Relaxed structures: Cu(111) on Y2O3(110) (bixbyite structure)

The metal film is strained to fit the substrate, and the learned potential PET-MAD placed it. DFT then relaxed the substrate's upper half and the film's two nearest planes, with the rest of the film rigid.

The substrate's slab alone (48 O and 32 Y atoms), relaxed in r2SCAN+rVV10:
80
Lattice="-3.0551 8.641 0 -9.1652 0 0 0 0 32.8829" pbc="T T F"
O -3.92 4.39 5.5
O -6.877 6.312 5.565
O -9.703 2.735 5.732
Y -7.374 8.434 5.7
O -5.504 1.663 5.784
Y -7.662 2.129 5.909
Y -4.6 6.423 5.876
Y -1.822 4.477 6.059
O -2.401 6.682 6.081
O -5.33 8.623 6.123
Y -4.784 3.307 7.224
O -8.303 0.817 7.447
Y -1.335 1.385 7.526
O -7.094 3.423 7.501
O -8.297 7.821 7.514
Y -7.466 5.655 7.609
O -2.595 3.245 7.749
O -9.658 5.267 7.75
O -5.146 5.54 7.792
Y -10.524 7.386 7.859
O -2.322 0.101 9.156
O -5.114 2.201 9.238
Y -7.428 2.013 9.287
O -2.597 6.333 9.424
Y -4.58 0.002 9.524
O -9.64 2.306 9.548
Y -1.542 4.313 9.504
O -7.107 6.431 9.734
Y -4.792 6.62 9.735
O -9.907 8.563 9.817
Y -1.72 1.218 11.097
O -7.105 3.055 11.22
O -9.642 5.394 11.198
O -2.582 3.374 11.29
Y -4.781 2.96 11.364
O -5.115 5.175 11.445
Y -10.891 7.281 11.364
O -3.914 0.801 11.519
O -3.914 7.835 11.528
Y -7.44 5.261 11.607
O -6.969 0.005 12.915
O -0.727 1.928 12.999
Y -10.495 4.181 12.992
Y -4.579 6.478 13.232
O -6.837 6.801 13.151
Y -7.639 2.16 13.259
O -2.325 6.163 13.315
Y -4.775 0.134 13.5
O -5.383 2.386 13.469
O -8.311 4.314 13.556
O -2.221 3.514 14.943
O -5.26 5.106 14.928
Y -10.882 7.713 14.859
O -4.059 7.788 15.019
Y -1.328 1.354 15.082
Y -7.455 5.687 15.098
O -3.526 0.939 15.195
O -8.153 1.282 15.294
Y -4.383 3.077 15.313
O -8.685 7.569 15.273
O -8.488 4.413 16.672
Y -4.425 6.326 16.72
O -11.26 6.484 16.679
O -5.619 2.007 16.926
Y -1.558 4.298 17.004
O -6.601 6.588 17.041
Y -7.604 8.6 17.081
O -1.011 2.081 17.196
Y -7.832 2.284 17.328
O -3.815 4.218 17.33
Y -7.971 5.505 18.52
O -4.061 7.398 18.615
O -8.79 7.585 18.555
O -3.488 1.202 18.741
Y -4.816 2.936 18.69
Y -10.899 7.243 18.701
O -8.295 0.809 18.864
Y -1.322 0.805 18.897
O -6.807 3.684 18.932
O -10.125 5.14 18.953

The strained film alone (56 Cu atoms), relaxed in r2SCAN+rVV10:
56
Lattice="-3.0551 8.641 0 -9.1652 0 0 0 0 32.8829" pbc="T T F"
Cu -1.162 0.586 21.28
Cu -7.927 1.203 21.28
Cu -5.526 1.821 21.28
Cu -3.126 2.438 21.28
Cu -9.891 3.055 21.28
Cu -7.49 3.672 21.28
Cu -5.09 4.29 21.28
Cu -2.689 4.907 21.28
Cu -9.454 5.524 21.28
Cu -7.054 6.141 21.28
Cu -4.653 6.758 21.28
Cu -11.418 7.376 21.28
Cu -9.018 7.993 21.28
Cu -6.617 8.61 21.28
Cu -8.98 0.043 23.291
Cu -6.579 0.66 23.291
Cu -4.179 1.277 23.291
Cu -1.779 1.894 23.291
Cu -8.543 2.511 23.291
Cu -6.143 3.129 23.291
Cu -3.742 3.746 23.291
Cu -10.507 4.363 23.291
Cu -8.107 4.98 23.291
Cu -5.706 5.598 23.291
Cu -3.306 6.215 23.291
Cu -10.071 6.832 23.291
Cu -7.67 7.449 23.291
Cu -5.27 8.066 23.291
Cu -5.226 0.121 25.315
Cu -2.826 0.738 25.315
Cu -9.591 1.355 25.315
Cu -7.19 1.973 25.315
Cu -4.79 2.59 25.315
Cu -2.389 3.207 25.315
Cu -9.154 3.824 25.315
Cu -6.754 4.441 25.315
Cu -4.353 5.059 25.315
Cu -11.118 5.676 25.315
Cu -8.718 6.293 25.315
Cu -6.317 6.91 25.315
Cu -3.917 7.528 25.315
Cu -10.682 8.145 25.315
Cu -1.371 0.327 27.371
Cu -8.136 0.944 27.371
Cu -5.735 1.561 27.371
Cu -3.335 2.178 27.371
Cu -10.1 2.796 27.371
Cu -7.699 3.413 27.371
Cu -5.299 4.03 27.371
Cu -2.898 4.647 27.371
Cu -9.663 5.264 27.371
Cu -7.263 5.882 27.371
Cu -4.862 6.499 27.371
Cu -11.627 7.116 27.371
Cu -9.227 7.733 27.371
Cu -6.826 8.351 27.371
